Relaxed point defects in BaTiO3 (P4mm)

Each is one defect in a periodic cell, named by the atoms that it adds and removes. Nearby atoms may have rearranged, and its site needn't be the most stable one. Unless it was free, the lattice is the bulk crystal's, which may come from another functional.

One O vacancy (Ba12O35Ti12, charge +2), loosely relaxed in r2SCAN:
59
Lattice="-3.9724 -7.9449 -4.1122 3.9724 -7.9449 4.1122 -7.9449 3.9724 4.1122" pbc="T T T"
O -3.925 -5.959 -2.068
O -1.997 -4.021 -2.059
Ti -1.968 -9.929 -1.993
Ti -5.965 -5.96 -1.976
O -1.993 -9.928 -0.144
O -5.953 -5.964 -0.139
O -1.999 -1.99 -0.113
Ba -3.933 -11.917 -0.006
Ba -3.97 -7.952 -0.04
Ba -7.92 -3.982 -0.035
Ba -3.999 -3.951 -0.022
Ti -9.93 -1.985 1.717
Ti -5.94 -9.933 1.914
O -1.992 -7.889 1.918
O -3.927 -5.957 1.93
O -0.053 -5.954 1.923
O -1.995 -4.008 1.933
O -1.984 -11.912 1.971
O -4.003 -9.925 1.973
O -0.007 -9.932 1.974
O -5.962 -7.962 1.959
O -7.952 -5.95 1.975
O -5.963 -3.973 1.964
O -9.94 -3.917 2.045
O -8.003 -1.982 2.047
O -3.982 -1.993 1.995
O -0.029 -1.986 1.989
O -5.966 0.007 1.989
O -1.987 -0.02 1.986
Ti -1.961 -9.934 2.098
Ti 1.992 -9.934 2.145
Ti -5.953 -5.953 2.103
Ti 1.998 -5.96 2.106
Ti -5.952 -1.981 2.142
Ti -1.971 -1.99 2.082
Ti -1.977 -5.959 2.28
O -1.997 -9.913 3.943
O -5.95 -5.979 3.947
O 1.981 -5.966 3.947
O -5.964 -9.924 4.022
O -5.963 -1.992 3.976
O -1.985 -2.003 4.021
O -5.975 2.005 3.995
Ba 0.017 -7.958 4.126
Ba -7.966 -7.926 4.061
Ba -3.968 -7.945 4.087
O -1.985 -5.956 4.065
Ba -7.922 -3.993 4.084
Ba -4.006 -3.973 4.113
Ba -7.925 0.013 4.094
Ba -3.984 0.008 4.1
O -3.986 -5.965 6.108
O 0.013 -5.955 6.11
O -5.978 -3.994 6.088
O -1.992 -3.956 6.096
O -3.984 -1.988 6.083
O -5.974 0.012 6.086
Ti -1.995 -5.959 6.259
Ba -4.001 -3.984 8.181

One Ti vacancy (Ba12O36Ti11, charge -4), loosely relaxed in r2SCAN:
59
Lattice="-3.9724 -7.9449 -4.1122 3.9724 -7.9449 4.1122 -7.9449 3.9724 4.1122" pbc="T T T"
O -4.174 -5.946 -2.128
Ti -1.977 -9.954 -2.016
Ti -5.951 -5.941 -1.98
O -1.97 -9.993 -0.117
Ba -3.882 -7.876 -0.108
O -6 -5.937 -0.094
Ba -3.888 -4.036 -0.094
O -1.969 -1.924 -0.099
Ba -11.826 -3.908 0.054
Ba -8.026 -3.917 0.05
O -1.994 -5.961 0.219
O -3.951 -9.906 1.914
O -5.934 -7.922 1.907
O -5.915 -4.006 1.944
O -3.91 -2.01 1.936
O -2.03 -11.899 1.982
Ti -5.938 -9.912 2.021
O -0.029 -9.875 1.971
O -2.008 -7.972 2.036
O -7.935 -6.017 1.976
O -4.002 -5.977 2.045
Ti -1.987 -5.972 2.027
O 0.003 -5.968 2.037
O -9.937 -4.196 1.963
O -1.999 -3.963 2.039
O -7.743 -2 1.952
O -0.02 -2.04 1.964
O -5.926 0 1.961
O -2.024 0 1.988
Ti -1.979 -9.931 2.1
Ti 2.006 -9.901 2.115
Ti -5.955 -5.963 2.099
Ti 2.001 -5.958 2.095
Ti -5.968 -2.001 2.088
Ti -1.987 -1.984 2.077
O -5.943 -9.911 3.793
O -5.972 1.956 3.944
O -1.959 -9.96 3.963
O 1.988 -5.953 3.966
O -5.988 -5.925 3.966
Ba -8.02 -3.909 4.011
O -5.932 -2.003 3.972
O -1.977 -1.956 3.955
Ba -8.006 -0.064 4.009
Ba -0.001 -7.937 4.091
O -2.01 -5.98 4.089
Ba -3.975 -3.979 4.088
Ba 0.004 -3.981 4.076
Ba -3.995 0.007 4.084
Ba -7.864 -8.004 4.172
Ba -4.038 -7.997 4.166
O -1.97 -3.955 6.035
O -5.977 -3.906 6.044
O -3.97 -1.973 6.044
O -5.986 -0.065 6.027
O -5.963 -7.712 6.087
Ti -1.973 -5.951 6.146
O -3.975 -5.892 6.092
O -0.045 -5.94 6.076

One interstitial O atom (Ba12O37Ti12, charge -2), loosely relaxed in r2SCAN:
61
Lattice="-3.9724 -7.9449 -4.1122 3.9724 -7.9449 4.1122 -7.9449 3.9724 4.1122" pbc="T T T"
O -3.969 -5.96 -2.194
Ti -2.007 -5.982 -2.018
Ti -5.946 -5.884 -2.027
O -1.986 -10.063 -0.293
Ba -4.109 -7.968 -0.173
O -2.008 -5.851 -0.223
O -1.991 -1.986 -0.169
O -5.941 -5.947 -0.15
Ba -7.942 -3.953 -0.084
Ba -3.967 -3.966 -0.053
O -5.961 -2.141 0.009
O -1.976 -7.968 0.999
O -1.985 -11.974 1.947
O -5.995 -7.955 1.913
O -7.933 -5.976 1.886
O -9.935 -3.966 1.93
O -5.902 -4.041 1.941
O -1.99 -3.917 1.94
O -7.973 -1.98 1.946
O 0.004 -1.996 1.901
Ti -5.931 -1.945 1.933
O -5.966 0.005 1.94
O -5.933 -11.857 1.982
O -3.928 -9.842 1.97
O -0.056 -9.83 1.973
O -3.931 -6.069 1.971
Ti -9.926 -5.961 2.015
Ti -5.946 -5.969 2.038
O -0.055 -6.047 1.958
O -3.97 -1.978 1.963
O -1.963 0.009 1.952
Ti -5.964 -9.925 2.065
Ti 1.979 -9.918 2.088
Ti -1.982 -9.567 2.09
Ti -1.975 -6.324 2.076
Ti -1.968 -2.067 2.07
O -1.987 -7.939 3.127
O -5.994 -9.918 3.926
O -5.983 -5.977 3.923
O 2.007 -5.93 3.882
Ba -7.795 -3.968 3.918
O -5.957 -1.99 3.94
O -5.969 1.997 3.92
Ba -3.959 -3.988 4.023
Ba 0.014 -3.979 4.046
O -1.98 -2.011 3.955
Ba -3.991 -0.004 4.024
Ba -7.984 -7.917 4.071
O -1.99 -5.79 4.12
Ba -7.944 -0.028 4.059
Ba -4.17 -7.945 4.182
Ba 0.201 -7.92 4.165
O -5.939 -3.975 6.032
O -3.972 -1.988 6.026
O -5.982 -0.043 5.969
O -6.049 -7.889 6.066
Ti -1.979 -5.959 6.079
O -4.014 -5.943 6.076
O 0.007 -5.95 6.08
Ti -5.929 -1.984 6.11
Ba -3.959 -3.979 8.156

One interstitial O atom (Ba12O37Ti12, charge -1, atomic moments summing to 0.9 μB), loosely relaxed in r2SCAN:
61
Lattice="-3.9724 -7.9449 -4.1122 3.9724 -7.9449 4.1122 -7.9449 3.9724 4.1122" pbc="T T T"
O -3.984 -5.951 -2.189
Ti -1.986 -5.974 -2.014
Ti -5.931 -5.896 -2.032
O -1.986 -10.039 -0.254
O -5.953 -5.946 -0.173
O -2 -5.876 -0.212
O -1.985 -1.987 -0.168
Ba -4.089 -7.962 -0.148
Ba -7.946 -3.967 -0.062
Ba -3.96 -3.977 -0.052
O -5.963 -2.144 -0.054
O -1.975 -7.974 1.12
O -1.993 -11.915 1.948
O -5.991 -7.955 1.913
O -7.948 -5.974 1.899
O -9.948 -3.975 1.934
O -5.922 -4.025 1.934
O -1.993 -3.958 1.938
O -7.978 -1.985 1.935
O -3.971 -1.984 1.941
O -0.004 -2 1.909
O -5.96 0.001 1.897
O -3.96 -9.875 1.964
O -0.053 -9.865 1.971
O -3.952 -6.033 1.957
O -0.048 -6.015 1.952
Ti -5.922 -1.952 1.97
O -1.97 0.018 1.95
Ti -5.95 -9.924 2.076
Ti 1.999 -9.922 2.09
Ti -1.972 -9.767 2.119
Ti -1.97 -6.138 2.111
Ti -9.916 -5.963 2.055
Ti -5.94 -5.962 2.051
Ti -1.959 -2.058 2.066
O -1.992 -7.938 2.968
O -5.993 -9.923 3.926
O -5.981 -5.974 3.92
O 2.003 -5.931 3.902
Ba -7.809 -3.963 3.945
O -5.956 -1.98 3.901
O -1.987 -2.009 3.932
O -5.968 1.983 3.894
O -1.994 -5.787 4.043
Ba -3.971 -3.974 4.046
Ba -3.982 -0.005 4.037
Ba -7.966 -7.922 4.068
Ba 0.173 -7.924 4.147
Ba 0.016 -3.97 4.055
Ba -7.935 -0.023 4.053
Ba -4.134 -7.944 4.17
O -5.956 -3.972 6.04
O -3.986 -1.987 6.032
O -5.982 -0.034 5.985
O -6.033 -7.908 6.063
O -4.016 -5.949 6.063
Ti -1.961 -5.945 6.118
O -0.003 -5.942 6.06
O -1.98 -3.934 6.077
Ti -5.923 -1.979 6.147
Ba -3.954 -3.979 8.163

One interstitial Ba atom (Ba13O36Ti12, charge +2), loosely relaxed in r2SCAN:
61
Lattice="-3.9724 -7.9449 -4.1122 3.9724 -7.9449 4.1122 -7.9449 3.9724 4.1122" pbc="T T T"
O -4.001 -5.819 -2.411
Ti -6.006 -5.88 -2.149
Ba -3.946 -8.004 -1.447
O -2.08 -9.837 -0.348
O -5.844 -6.075 -0.315
O -2.108 -6.072 -0.27
O -2.05 -2.049 -0.2
Ba -7.832 -7.969 -0.073
Ba -7.889 -4.012 -0.054
Ba -3.954 -11.789 -0.046
Ba -0.109 -7.924 -0.025
Ba -3.967 -4.1 -0.049
Ba -3.994 -7.868 1.196
O -9.743 -3.934 1.692
O 0.014 -2.187 1.654
O -2.142 -0.039 1.699
O -1.997 -11.893 1.937
Ti -9.837 -6.092 1.927
O -7.919 -5.963 1.922
O -0.015 -5.895 1.936
O -1.998 -4.005 1.922
Ti -2.088 -2.062 1.948
O -0.029 -9.977 1.968
O -6.03 -3.974 1.992
O -3.988 -2.079 1.953
Ti -9.85 -1.949 1.982
O -7.92 -1.938 1.95
O -5.904 -0.006 1.953
Ti 1.939 -9.947 2.073
Ti 1.983 -5.964 2.058
Ti -5.94 -2.001 2.124
O -3.959 -10.051 2.156
Ti -6.01 -9.986 2.213
O -6.128 -7.931 2.178
O -1.831 -7.948 2.165
Ti -1.869 -5.861 2.227
O -4.019 -5.765 2.233
Ti -1.91 -9.989 2.254
Ti -6.037 -5.846 2.275
O -1.874 -1.896 3.8
O 1.938 -5.905 3.884
O -5.891 1.952 3.907
O -5.968 -9.937 3.995
O -1.916 -5.888 4.03
O -5.955 -1.998 3.957
Ba -7.944 -0.046 4.015
O -1.93 -9.997 4.05
Ba -7.994 -7.91 4.058
Ba 0.005 -7.943 4.063
O -6.054 -5.887 4.074
Ba -3.961 -3.932 4.113
Ba -3.936 -7.905 4.311
O -5.943 -7.937 6.035
O 0.007 -5.904 6.03
O -5.883 -0.025 5.982
O -3.97 -5.956 6.062
O -6.006 -3.961 6.063
O -1.997 -3.951 6.069
O -3.971 -2.017 6.066
Ti -1.923 -5.978 6.192
Ba -4.014 -4.027 7.865

One interstitial Ba atom (Ba13O36Ti12, charge +3, atomic moments summing to 0.9 μB), loosely relaxed in r2SCAN:
61
Lattice="-3.9724 -7.9449 -4.1122 3.9724 -7.9449 4.1122 -7.9449 3.9724 4.1122" pbc="T T T"
O -4.002 -5.771 -2.412
Ti -6.003 -5.814 -2.138
Ba -3.948 -7.997 -1.571
O -2.101 -9.834 -0.357
O -5.834 -6.067 -0.322
O -2.123 -6.065 -0.277
O -2.049 -2.029 -0.189
Ba -7.826 -7.979 -0.068
Ba -3.959 -11.798 -0.037
Ba -0.111 -7.924 -0.024
Ba -3.979 -4.087 -0.031
Ba -7.896 -4.014 -0.044
Ba -3.979 -7.886 1.104
O 0.012 -2.22 1.648
O -2.14 -0.021 1.742
O -9.749 -3.952 1.758
O -2.012 -11.871 1.949
Ti -9.844 -6.147 1.932
O -7.924 -5.964 1.919
O -0.022 -5.902 1.945
O -2.008 -4.025 1.922
O -7.943 -1.951 1.947
O -0.034 -9.969 1.974
O -6.023 -3.973 1.988
O -3.975 -2.07 1.954
Ti -2.071 -2.14 1.954
Ti -9.866 -1.849 2.003
O -5.908 -0.008 1.957
Ti 1.937 -9.921 2.079
Ti 1.98 -5.973 2.066
Ti -5.938 -2.007 2.127
Ti -5.995 -9.98 2.227
O -3.957 -10.032 2.157
O -6.098 -7.932 2.167
O -1.847 -7.942 2.176
Ti -1.874 -5.891 2.241
O -4.022 -5.799 2.214
Ti -1.913 -9.972 2.268
Ti -6.023 -5.855 2.276
O -1.849 -1.892 3.781
O 1.941 -5.919 3.896
O -5.891 1.959 3.921
O -5.967 -9.952 4.015
O -1.919 -5.895 4.036
O -5.958 -2.005 3.958
Ba -7.936 -0.056 4.01
O -1.935 -9.991 4.056
Ba -7.994 -7.895 4.05
Ba 0.007 -7.945 4.078
O -6.049 -5.89 4.075
Ba -3.957 -3.938 4.11
Ba -3.936 -7.903 4.276
O -5.946 -7.917 6.048
O 0.013 -5.908 6.038
O -5.886 -0.047 5.993
O -3.973 -5.96 6.057
O -6.014 -3.963 6.059
O -1.985 -3.948 6.068
O -3.964 -2.014 6.063
Ti -1.921 -5.989 6.196
Ba -4.004 -4.029 7.813

One interstitial Ti atom (Ba12O36Ti13, charge +4), loosely relaxed in r2SCAN:
61
Lattice="-3.9724 -7.9449 -4.1122 3.9724 -7.9449 4.1122 -7.9449 3.9724 4.1122" pbc="T T T"
O -4 -6.013 -2.532
O -3.918 -9.636 -2.071
O -5.665 -7.881 -2.04
Ti -6.032 -5.885 -1.973
Ti -3.653 -7.61 -1.783
O -2.471 -6.427 -0.597
O -1.995 -9.825 -0.206
O -5.842 -5.956 -0.154
O -1.973 -1.967 -0.192
Ba -3.925 -11.873 0.039
Ba -7.907 -7.931 0.031
Ba -0.069 -7.897 -0.024
Ba -7.891 -3.989 -0.019
Ba -3.896 -4.015 0.029
Ba -4.088 -8.086 0.677
O -9.994 -3.984 1.58
Ti -9.739 -1.808 1.826
O -0.046 -5.917 1.885
O -3.91 -13.92 2.014
O -5.934 -11.888 2.016
O -1.909 -11.915 1.998
O 0.006 -9.928 1.981
O -7.937 -5.884 1.974
O -5.91 -3.932 2.016
O -1.895 -3.908 1.998
O -7.93 -1.961 2.028
O -3.879 -1.918 2.036
O -5.92 0 1.961
O -3.904 -10.005 2.139
Ti 1.906 -9.887 2.072
O -6.026 -7.878 2.112
O -1.937 -7.909 2.118
Ti -9.858 -6.034 2.082
O -3.907 -5.904 2.098
Ti 1.895 -5.946 2.071
Ti -6.039 -10.013 2.151
Ti -1.924 -9.961 2.248
Ti -5.986 -5.89 2.214
Ti -5.863 -1.978 2.152
Ti -1.962 -2.015 2.199
Ti -1.953 -5.962 2.301
O 1.907 -5.951 3.883
O -5.91 -9.874 4.009
Ba -7.989 -7.905 4.044
O -5.988 -5.916 4.032
O -1.954 -1.987 4.046
O -5.934 -1.943 3.981
O -5.965 1.924 3.952
O -1.9 -9.962 4.057
Ba 0.063 -7.96 4.147
O -1.895 -5.91 4.074
Ba -3.977 -3.955 4.117
Ba -7.943 0.048 4.091
Ba -3.919 -7.898 4.166
O -3.937 -5.975 6.041
O -6.012 -3.952 6.024
O -5.972 -7.943 6.105
O -3.957 -1.971 6.103
O -5.998 0.048 6.071
Ti -1.998 -6.026 6.244
Ba -4.063 -4.038 7.827

One interstitial Ti atom (Ba12O36Ti13, charge +3, atomic moments summing to 0.9 μB), loosely relaxed in r2SCAN:
61
Lattice="-3.9724 -7.9449 -4.1122 3.9724 -7.9449 4.1122 -7.9449 3.9724 4.1122" pbc="T T T"
O -4.027 -5.947 -2.488
O -3.905 -9.665 -2.09
O -5.693 -7.88 -2.065
Ti -6.018 -5.895 -1.97
Ti -3.611 -7.587 -1.755
O -2.394 -6.355 -0.517
O -1.987 -9.842 -0.194
O -1.971 -1.967 -0.184
O -5.858 -5.956 -0.135
Ba -3.927 -11.868 0.037
Ba -7.904 -7.93 0.013
Ba -0.078 -7.901 -0.021
Ba -7.889 -3.992 -0.037
Ba -3.902 -4.023 0.028
Ba -4.077 -8.068 0.678
O -9.907 -4.015 1.631
O -0.049 -5.92 1.884
Ti -9.787 -1.846 1.853
O -1.921 -11.912 2
O 0.003 -9.928 1.989
O -7.924 -5.907 1.974
O -5.917 -3.945 2.017
O -1.897 -3.911 1.991
O -7.908 -1.949 2.016
O -3.872 -1.919 2.027
O -5.916 0.004 1.951
Ti -6.042 -10.005 2.142
O -3.904 -10.004 2.133
Ti 1.918 -9.912 2.074
O -6.026 -7.898 2.111
O -1.938 -7.915 2.124
Ti -9.876 -6.026 2.081
Ti 1.897 -5.955 2.067
O -3.91 -5.904 2.103
Ti -5.91 -1.976 2.141
Ti -1.927 -9.963 2.246
Ti -5.998 -5.892 2.204
Ti -1.968 -1.994 2.187
Ti -1.961 -5.958 2.289
O 1.903 -5.946 3.878
O -5.963 1.919 3.943
O -5.928 -9.893 3.999
O -5.992 -5.92 4.029
O -1.951 -1.98 4.043
O -5.937 -1.942 3.974
O -1.905 -9.965 4.062
Ba 0.058 -7.957 4.141
Ba -7.99 -7.908 4.055
O -1.9 -5.908 4.066
Ba -3.978 -3.953 4.103
Ba -7.951 0.042 4.091
Ba -3.936 -7.908 4.157
O -3.938 -5.969 6.039
O -6.007 -3.947 6.024
O -5.96 -7.922 6.1
O 0.059 -5.971 6.115
O -1.968 -3.945 6.115
O -3.961 -1.975 6.093
O -5.992 0.039 6.062
Ti -1.998 -6.021 6.234
Ba -4.061 -4.035 7.837

O in place of one Ba atom (Ba11O37Ti12, charge -2), loosely relaxed in r2SCAN:
60
Lattice="-3.9724 -7.9449 -4.1122 3.9724 -7.9449 4.1122 -7.9449 3.9724 4.1122" pbc="T T T"
O -4.004 -5.931 -2.094
O -3.974 -9.956 -2.017
Ti -2.003 -9.852 -2.012
Ti -5.889 -6.039 -2.034
Ti -1.971 -5.91 -2.033
O -1.996 -5.928 -0.154
O -1.95 -9.923 -0.12
O -5.966 -5.945 -0.141
Ba -3.937 -11.923 0.007
Ba -7.943 -7.921 0.015
Ba -3.953 -7.929 -0.006
Ba -7.97 -3.977 -0.003
Ba -3.997 -3.984 -0.022
O -1.978 -2.228 0.104
O -1.966 -11.878 1.966
O -3.952 -9.923 1.984
O 0.076 -9.881 2.03
O -5.948 -7.919 1.987
O -1.986 -7.926 1.962
O -7.941 -5.955 1.985
O -4 -5.942 1.98
O -0.026 -5.935 1.97
O -9.916 -3.993 2.015
O -5.971 -3.967 1.973
O -2.005 -3.955 1.999
O -7.979 -1.977 1.963
O -4.002 -1.976 2.013
O -5.958 0.016 1.954
Ti -1.992 -9.944 2.104
Ti -5.946 -5.961 2.111
Ti 2.064 -5.974 2.147
Ti -1.926 -5.941 2.108
Ti -5.91 -1.953 2.12
O -2.039 -0.006 2.076
Ti -6.002 -9.985 2.173
Ti -1.904 -1.971 2.184
O 2.378 -8.893 3.614
O -1.972 -5.944 3.946
O -5.965 -1.912 3.936
O -5.934 -9.904 3.989
O -1.978 -9.922 3.963
O 1.953 -5.957 3.985
O -5.958 -5.948 4.01
O -1.985 -1.991 4.031
O -5.952 1.97 4.002
Ba -7.944 -7.968 4.097
Ba -3.955 -7.948 4.083
Ba 0 -7.925 4.119
Ba -7.958 -3.93 4.059
Ba -3.937 -3.948 4.092
Ba -7.894 0.03 4.107
O -5.975 -3.846 5.758
O -3.946 -6.022 5.977
O -5.966 -7.954 6.064
O -0.027 -5.942 6.101
Ti -5.899 -5.843 6.104
O -1.957 -3.956 6.068
O -3.958 -1.931 6.073
O -5.961 -0.014 6.094
Ti -2.009 -5.912 6.287

O in place of one Ba atom (Ba11O37Ti12, charge -4), loosely relaxed in r2SCAN:
60
Lattice="-3.9724 -7.9449 -4.1122 3.9724 -7.9449 4.1122 -7.9449 3.9724 4.1122" pbc="T T T"
Ti -2.04 -10.012 -2.058
O -4.071 -5.929 -2.114
O -5.994 -7.939 -2.02
Ti -6.006 -5.954 -2.003
O -1.947 -9.942 -0.151
O -5.914 -9.89 -0.06
O -5.952 -5.93 -0.125
Ba -3.884 -4.038 -0.074
Ba -3.911 -7.906 0.006
Ba -7.919 -3.944 0.008
O -2.031 -2.004 -0.018
O -1.974 -5.948 0.237
Ti -10.986 -3.039 0.88
Ti -6.012 -9.948 1.935
O -5.876 -3.981 1.945
O -7.74 -1.988 1.946
O -3.933 -13.866 1.998
O -1.961 -11.898 2
O -3.908 -9.901 1.983
O 0.008 -9.845 1.992
O -5.915 -7.911 1.962
O -7.901 -5.961 1.975
O -9.905 -4.108 1.959
O -3.87 -1.987 1.995
Ti -1.964 -1.918 2.013
O -5.891 0.023 1.976
Ti -1.964 -9.893 2.139
O -1.968 -7.956 2.058
O -3.967 -5.965 2.063
Ti -5.954 -5.935 2.126
Ti -1.972 -5.921 2.055
O 0.05 -5.925 2.051
O -1.973 -3.947 2.079
O 0.022 -2.074 2.056
Ti -5.962 -1.963 2.109
Ti 2.024 -9.867 2.211
Ti 2.033 -6.017 2.185
O -5.948 -9.904 3.868
O -1.91 -9.942 3.991
O -5.971 -5.896 3.968
O 1.964 -5.871 4.01
Ba -8.009 -3.881 4.024
O -5.926 -1.976 3.978
Ba -7.985 -0.036 4.035
O -5.886 1.921 3.976
Ba -7.905 -7.872 4.134
Ba 0.023 -7.902 4.115
O -1.968 -5.962 4.114
Ba -3.972 -3.967 4.101
Ba 0.007 -3.965 4.089
Ba -3.988 0.009 4.092
Ba -4.026 -7.977 4.17
O -6.014 -3.89 6.011
O -1.892 -3.93 6.025
O -3.934 -1.909 6.008
O -5.959 -7.672 6.091
O -3.944 -5.947 6.061
O -5.929 -0.008 6.067
Ti -2.063 -5.898 6.216
O -4.008 -3.975 8.148

O in place of one Ba atom (Ba11O37Ti12, charge -1, atomic moments summing to 0.9 μB), loosely relaxed in r2SCAN:
60
Lattice="-3.9724 -7.9449 -4.1122 3.9724 -7.9449 4.1122 -7.9449 3.9724 4.1122" pbc="T T T"
Ti -5.9 -6.05 -2.097
Ti -1.989 -6.038 -2.052
O -4.009 -5.902 -2.088
Ti -1.996 -9.936 -2.014
O -5.98 -7.929 -2.032
O -1.994 -5.918 -0.167
O -1.96 -9.912 -0.14
O -5.957 -5.941 -0.054
Ba -3.945 -11.926 0.032
Ba -7.954 -7.921 -0.007
Ba -3.941 -7.932 0.003
Ba -7.971 -3.975 -0.025
Ba -3.993 -3.986 -0.036
O -2.061 -2.068 0.193
Ti -5.941 -5.972 1.934
O -1.959 -11.869 1.977
O -3.935 -9.908 1.994
O 0.08 -9.874 2.007
O -5.966 -7.895 1.999
O -1.959 -7.904 1.957
O -7.967 -5.932 1.975
O -3.993 -5.929 1.98
O -0.004 -5.901 1.977
O -5.977 -3.951 1.979
O -9.931 -3.94 2.006
O -1.995 -3.928 2.013
O -7.984 -1.956 1.958
O -3.985 -1.97 2.02
O -5.947 0.014 1.961
Ti -2.018 -9.951 2.11
Ti -1.932 -5.945 2.112
Ti -5.915 -1.956 2.116
O -0.024 -1.999 2.095
Ti -6.039 -9.999 2.179
Ti 2.024 -6.011 2.156
Ti -1.899 -1.977 2.27
O 2.674 -9.158 3.57
O -1.951 -5.938 3.943
O -5.95 -9.881 4.006
O -1.962 -9.916 3.965
O 1.957 -5.958 4.033
O -5.968 -5.94 4.021
O -5.971 -1.922 3.956
O -5.971 1.967 3.996
Ba -7.966 -7.978 4.08
Ba -3.934 -7.958 4.053
Ba -0.001 -7.927 4.114
Ba -3.96 -3.96 4.091
Ba -7.959 -3.935 4.052
O -1.989 -1.974 4.099
Ba -7.938 0.022 4.088
Ti -5.973 -5.984 5.892
O -3.905 -6 5.935
O -6.02 -3.842 5.908
O -5.953 -7.845 6.093
O 0.016 -5.941 6.11
O -1.955 -3.942 6.085
O -3.974 -1.927 6.087
O -5.966 0.041 6.099
Ti -2.027 -5.918 6.285

O in place of one Ba atom (Ba11O37Ti12, charge -3, atomic moments summing to 0.8 μB), loosely relaxed in r2SCAN:
60
Lattice="-3.9724 -7.9449 -4.1122 3.9724 -7.9449 4.1122 -7.9449 3.9724 4.1122" pbc="T T T"
O -4.027 -5.954 -2.139
Ti -2.026 -10.026 -2.046
O -5.941 -7.938 -2.047
Ti -6.021 -5.941 -2.001
O -1.954 -9.916 -0.157
O -5.927 -5.938 -0.135
Ba -3.881 -4.029 -0.064
O -5.91 -9.882 -0.044
Ba -3.915 -7.901 0.034
Ba -7.903 -3.937 -0.002
O -2.038 -2.011 -0.021
O -1.971 -5.947 0.251
Ti -11.014 -3.056 0.889
Ti -5.992 -9.925 1.908
O -9.946 -4.061 1.94
O -3.919 -13.87 1.997
O -1.941 -11.916 1.983
O -3.926 -9.91 2.005
O -0.002 -9.846 1.992
O -5.926 -7.93 1.991
O -7.915 -5.932 1.965
O -5.872 -3.981 1.952
O -7.732 -1.993 1.952
O -3.866 -1.973 2.01
Ti -1.959 -1.919 2.003
O -5.896 0.033 2.001
Ti -1.951 -9.879 2.15
O -1.971 -7.959 2.068
O -3.968 -5.968 2.072
Ti 2.043 -6.035 2.145
Ti -5.946 -5.917 2.138
Ti -1.969 -5.913 2.063
O 0.061 -5.92 2.075
O -1.969 -3.943 2.093
O 0.024 -2.052 2.054
Ti -5.956 -1.951 2.116
Ti 2.013 -9.884 2.204
O -6.002 -9.964 3.909
O -1.906 -9.944 3.996
O -5.978 -5.89 3.968
O 2.058 -5.947 4.005
Ba -8.004 -3.87 4.034
O -5.92 -1.972 3.996
Ba -7.979 -0.04 4.04
O -5.95 2.008 3.982
Ba -7.897 -7.857 4.127
Ba 0.015 -7.896 4.123
O -1.973 -5.959 4.135
Ba -3.968 -3.961 4.089
Ba 0.023 -3.977 4.092
Ba -3.993 0.04 4.079
Ba -4.028 -7.982 4.174
O -6.014 -3.899 6.003
O -1.908 -3.935 6.032
O -3.935 -1.916 6.01
O -5.965 -7.681 6.086
O -3.957 -5.942 6.055
O -5.924 0.009 6.076
Ti -2.078 -5.885 6.183
O -4.081 -4.096 8.025

O in place of one Ti atom (Ba12O37Ti11, charge -2), loosely relaxed in r2SCAN:
60
Lattice="-3.9724 -7.9449 -4.1122 3.9724 -7.9449 4.1122 -7.9449 3.9724 4.1122" pbc="T T T"
O -5.88 -7.881 -2.114
Ti -1.995 -10.008 -1.984
Ti -6.083 -5.95 -1.946
O -3.922 -5.716 -1.943
O -2.62 -6.258 -1.469
O -1.975 -10.002 -0.093
O -6.009 -5.944 -0.104
O -2.167 -5.787 -0.122
O -1.968 -1.901 -0.09
Ba -3.986 -7.978 -0.009
Ba -4.005 -3.892 -0.003
Ba -11.834 -3.926 0.061
Ba -8.016 -3.908 0.071
O -3.947 -9.956 1.929
O -5.918 -7.959 1.931
O -2.029 -7.942 1.936
O -0.09 -5.967 1.944
O -9.856 -4.303 1.853
O -5.919 0.031 1.936
O -1.962 -11.941 1.978
Ti -5.947 -9.939 2.043
O -0.029 -9.853 1.978
O -7.899 -6.073 2
O -3.988 -5.987 2.016
O -5.912 -3.988 1.954
O -2.029 -3.989 1.972
O -0.011 -2.069 1.972
O -7.747 -1.985 1.97
O -3.893 -1.934 1.95
Ti -1.999 -9.924 2.078
Ti 1.943 -9.891 2.121
Ti -5.982 -5.955 2.113
Ti -5.986 -1.969 2.114
Ti -1.981 -2.014 2.071
Ti -2.034 -5.99 2.175
O -5.972 -9.95 3.803
O -1.982 -9.907 3.931
O -1.976 -1.989 3.94
O -5.962 1.91 3.936
O -2.011 -5.991 3.995
O 2.019 -5.962 3.989
O -5.981 -5.897 3.963
Ba -8.025 -3.908 4
O -5.926 -1.985 3.982
Ba -8.021 -0.057 4.01
Ba 0.008 -7.929 4.085
Ba -3.996 -3.966 4.09
Ba 0.011 -4 4.07
Ba -3.991 -0.021 4.109
Ba -7.853 -7.978 4.154
Ba -4.075 -8.02 4.187
O -1.941 -3.995 6.026
O -5.993 -3.897 6.036
O -3.984 -2.003 6.048
O -5.983 -0.09 6.035
O -5.926 -7.667 6.056
O 0.026 -5.953 6.092
O -3.942 -5.861 6.101
Ti -2.065 -5.956 6.23
Ti -5.916 -1.998 6.207
